Relaxed structures: I41/a ZrGeO4(001) on I41/a HfGeO4(001)

1 cell of ZrGeO4(001) on 1 of HfGeO4(001), with [100] along [100]; the film is strained by −0.5% and −0.5% in the plane and +0.5% along its normal. The learned potential PET-MAD placed the film on the substrate, for up to three pairs of terminations. DFT then relaxed up to 6 Å on each side of the interface, with the rest of the substrate held and the rest of the film rigid, and the same atoms of each slab alone.

The strained slab of I41/a ZrGeO4(001) alone (7 Ge, 28 O and 7 Zr atoms), relaxed in r2SCAN+rVV10:
42
Lattice="4.8456 0 0 0 4.8456 0 0 0 30.72" pbc="T T F"
O 1.19 1.037 6.512
O 3.651 3.807 6.513
Ge 2.421 4.845 7.252
Zr 4.844 2.422 7.471
O 3.303 1.234 8.201
O 1.539 3.609 8.201
O 0.839 1.313 9.223
O 4.004 3.53 9.223
Zr 2.421 2.421 10.049
Ge 4.845 4.844 10.049
O 3.547 0.833 10.913
O 1.296 4.009 10.913
O 1.296 1.597 11.835
O 3.546 3.244 11.838
Ge 4.844 2.42 12.708
Zr 2.422 4.844 12.707
O 4.026 1.118 13.578
O 0.825 3.717 13.579
O 1.603 1.121 14.488
O 3.249 3.714 14.485
Ge 2.423 2.421 15.36
Zr 4.845 4.843 15.359
O 3.72 1.597 16.231
O 1.124 3.244 16.23
O 1.123 0.822 17.141
O 3.719 4.02 17.139
Zr 0 2.421 18.011
Ge 2.421 4.843 18.011
O 3.247 1.294 18.883
O 1.603 3.541 18.881
O 0.837 1.296 19.804
O 4.014 3.541 19.805
Zr 2.424 2.418 20.669
Ge 0.002 4.842 20.665
O 3.533 0.835 21.491
O 1.313 4.001 21.492
O 1.239 1.537 22.519
O 3.608 3.3 22.52
Zr 2.425 4.841 23.238
Ge 0.001 2.418 23.465
O 3.805 1.188 24.205
O 1.041 3.648 24.206
